Relaxed crystal structures

SrCa2Zn (P4mm), relaxed in r2SCAN:
{"group": "P4mm", "cell": {"a": 3.853, "c": 9.713}, "sites": [["Sr", "1a", 0, 0, 0], ["Ca", "1a", 0, 0, 0.3729], ["Ca", "1b", 0.5, 0.5, 0.6704], ["Zn", "1b", 0.5, 0.5, 0.2041]]}

LiBaCa2 (P4mm), relaxed in r2SCAN:
{"group": "P4mm", "cell": {"a": 4.135, "c": 10.05}, "sites": [["Li", "1a", 0, 0, 0], ["Ba", "1b", 0.5, 0.5, 0.2447], ["Ca", "1a", 0, 0, 0.5615], ["Ca", "1b", 0.5, 0.5, 0.8245]]}

BaCa2Zn (P4mm), relaxed in r2SCAN:
{"group": "P4mm", "cell": {"a": 3.932, "c": 9.848}, "sites": [["Ba", "1a", 0, 0, 0], ["Ca", "1a", 0, 0, 0.3716], ["Ca", "1b", 0.5, 0.5, 0.6539], ["Zn", "1b", 0.5, 0.5, 0.2206]]}

LiBa2Sr (P4mm), relaxed in r2SCAN:
{"group": "P4mm", "cell": {"a": 4.349, "c": 11.199}, "sites": [["Li", "1a", 0, 0, 0], ["Ba", "1a", 0, 0, 0.4756], ["Ba", "1b", 0.5, 0.5, 0.7958], ["Sr", "1b", 0.5, 0.5, 0.1764]]}

LiSrCa2 (P4mm), relaxed in r2SCAN:
{"group": "P4mm", "cell": {"a": 4.183, "c": 9.351}, "sites": [["Li", "1a", 0, 0, 0], ["Sr", "1b", 0.5, 0.5, 0.2374], ["Ca", "1a", 0, 0, 0.5395], ["Ca", "1b", 0.5, 0.5, 0.8068]]}

Ca3Mg (P4/mmm), relaxed in r2SCAN:
{"group": "P4/mmm", "cell": {"a": 3.967, "c": 9.501}, "sites": [["Mg", "1a", 0, 0, 0], ["Ca", "2h", 0.5, 0.5, 0.2087], ["Ca", "1b", 0, 0, 0.5]]}
